Relaxed structures from a DFT study of a single Cu adatom on W(110) with Ru in a quarter of its top layer

They can include metastable forms and reference structures, such as a clean host or a free molecule. Learned potentials proposed many of the starting structures, and made any amorphous part.

A clean slab (Ru4W60), relaxed in r2SCAN+rVV10 with the first 32 atoms held:
64
Lattice="10.9521 0 0 -3.6507 10.3257 0 0 0 22.2" pbc="T T F"
W 0 0 2
W 2.738 0 2
W 5.476 0 2
W 8.214 0 2
W -0.913 2.581 2
W 1.825 2.581 2
W 4.563 2.581 2
W 7.301 2.581 2
W -1.825 5.163 2
W 0.913 5.163 2
W 3.651 5.163 2
W 6.389 5.163 2
W -2.738 7.744 2
W 0 7.744 2
W 2.738 7.744 2
W 5.476 7.744 2
W 0.913 1.291 4.236
W 3.651 1.291 4.236
W 6.389 1.291 4.236
W 9.127 1.291 4.236
W 0 3.872 4.236
W 2.738 3.872 4.236
W 5.476 3.872 4.236
W 8.214 3.872 4.236
W -0.913 6.454 4.236
W 1.825 6.454 4.236
W 4.563 6.454 4.236
W 7.301 6.454 4.236
W -1.825 9.035 4.236
W 0.913 9.035 4.236
W 3.651 9.035 4.236
W 6.389 9.035 4.236
W 2.728 0.007 6.484
W 8.204 0.007 6.484
W -0.902 2.574 6.484
W 1.836 2.596 6.474
W 4.574 2.574 6.484
W 7.311 2.596 6.474
W 3.641 5.149 6.474
W 9.117 5.149 6.474
W 0.902 5.17 6.484
W 6.378 5.17 6.484
W -2.728 7.737 6.484
W 2.748 7.737 6.484
W 0.01 7.759 6.474
W 5.486 7.759 6.474
W 1.815 10.311 6.474
W 7.291 10.311 6.474
Ru 0.913 1.291 8.535
Ru 6.389 1.291 8.535
Ru -0.913 6.454 8.535
Ru 4.563 6.454 8.535
W 3.651 1.291 8.649
W 9.127 1.291 8.649
W 0 3.872 8.649
W 2.738 3.872 8.607
W 5.476 3.872 8.649
W 8.214 3.872 8.607
W 1.825 6.454 8.649
W 7.301 6.454 8.649
W -1.825 9.035 8.649
W 0.913 9.035 8.607
W 3.651 9.035 8.649
W 6.389 9.035 8.607

A clean slab (Ru4W60), relaxed in PBEsol with the first 32 atoms held:
64
Lattice="10.9275 0 0 -3.6425 10.3025 0 0 0 22.1501" pbc="T T F"
W 0 0 1.995
W 2.732 0 1.995
W 5.464 0 1.995
W 8.196 0 1.995
W -0.911 2.576 1.995
W 1.821 2.576 1.995
W 4.553 2.576 1.995
W 7.285 2.576 1.995
W -1.821 5.151 1.995
W 0.911 5.151 1.995
W 3.642 5.151 1.995
W 6.374 5.151 1.995
W -2.732 7.727 1.995
W 0 7.727 1.995
W 2.732 7.727 1.995
W 5.464 7.727 1.995
W 0.911 1.288 4.226
W 3.643 1.288 4.226
W 6.374 1.288 4.226
W 9.106 1.288 4.226
W 0 3.863 4.226
W 2.732 3.863 4.226
W 5.464 3.863 4.226
W 8.196 3.863 4.226
W -0.911 6.439 4.226
W 1.821 6.439 4.226
W 4.553 6.439 4.226
W 7.285 6.439 4.226
W -1.821 9.015 4.226
W 0.911 9.015 4.226
W 3.643 9.015 4.226
W 6.374 9.015 4.226
W 2.721 0.008 6.465
W 8.185 0.008 6.465
W -0.9 2.568 6.465
W 1.832 2.591 6.454
W 4.564 2.568 6.465
W 7.296 2.591 6.454
W 3.632 5.136 6.454
W 9.096 5.136 6.454
W 0.9 5.159 6.465
W 6.364 5.159 6.465
W -2.721 7.719 6.465
W 0.011 7.742 6.454
W 2.742 7.719 6.465
W 5.474 7.742 6.454
W 1.811 10.287 6.454
W 7.274 10.287 6.454
Ru 0.911 1.288 8.511
Ru 6.374 1.288 8.511
Ru -0.911 6.439 8.511
Ru 4.553 6.439 8.511
W 3.643 1.288 8.617
W 9.106 1.288 8.617
W 0 3.863 8.617
W 2.732 3.863 8.584
W 5.464 3.863 8.617
W 8.196 3.863 8.584
W 1.821 6.439 8.617
W 7.285 6.439 8.617
W -1.821 9.015 8.617
W 0.911 9.015 8.584
W 3.643 9.015 8.617
W 6.374 9.015 8.584

A clean slab (Ru4W60), relaxed in RPBE with the first 32 atoms held:
64
Lattice="11.0765 0 0 -3.6922 10.443 0 0 0 22.4522" pbc="T T F"
W 0 0 2.023
W 2.769 0 2.023
W 5.538 0 2.023
W 8.307 0 2.023
W -0.923 2.611 2.023
W 1.846 2.611 2.023
W 4.615 2.611 2.023
W 7.384 2.611 2.023
W -1.846 5.222 2.023
W 0.923 5.222 2.023
W 3.692 5.222 2.023
W 6.461 5.222 2.023
W -2.769 7.832 2.023
W 0 7.832 2.023
W 2.769 7.832 2.023
W 5.538 7.832 2.023
W 0.923 1.305 4.284
W 3.692 1.305 4.284
W 6.461 1.305 4.284
W 9.23 1.305 4.284
W 0 3.916 4.284
W 2.769 3.916 4.284
W 5.538 3.916 4.284
W 8.307 3.916 4.284
W -0.923 6.527 4.284
W 1.846 6.527 4.284
W 4.615 6.527 4.284
W 7.384 6.527 4.284
W -1.846 9.138 4.284
W 0.923 9.138 4.284
W 3.692 9.138 4.284
W 6.461 9.138 4.284
W 1.857 2.627 6.547
W 7.395 2.627 6.547
W 3.681 5.206 6.547
W 9.219 5.206 6.547
W 0.011 7.848 6.547
W 5.549 7.848 6.547
W 1.835 10.427 6.547
W 7.373 10.427 6.547
W 2.758 0.008 6.557
W 8.296 0.008 6.557
W -0.912 2.603 6.557
W 4.626 2.603 6.557
W 0.912 5.23 6.557
W 6.45 5.23 6.557
W -2.758 7.824 6.557
W 2.78 7.824 6.557
Ru 0.923 1.305 8.636
Ru 6.461 1.305 8.636
Ru -0.923 6.527 8.636
Ru 4.615 6.527 8.636
W 3.692 1.305 8.734
W 9.23 1.305 8.734
W 0 3.916 8.734
W 2.769 3.916 8.702
W 5.538 3.916 8.734
W 8.307 3.916 8.702
W 1.846 6.527 8.734
W 7.384 6.527 8.734
W -1.846 9.138 8.734
W 0.923 9.138 8.702
W 3.692 9.138 8.734
W 6.461 9.138 8.702
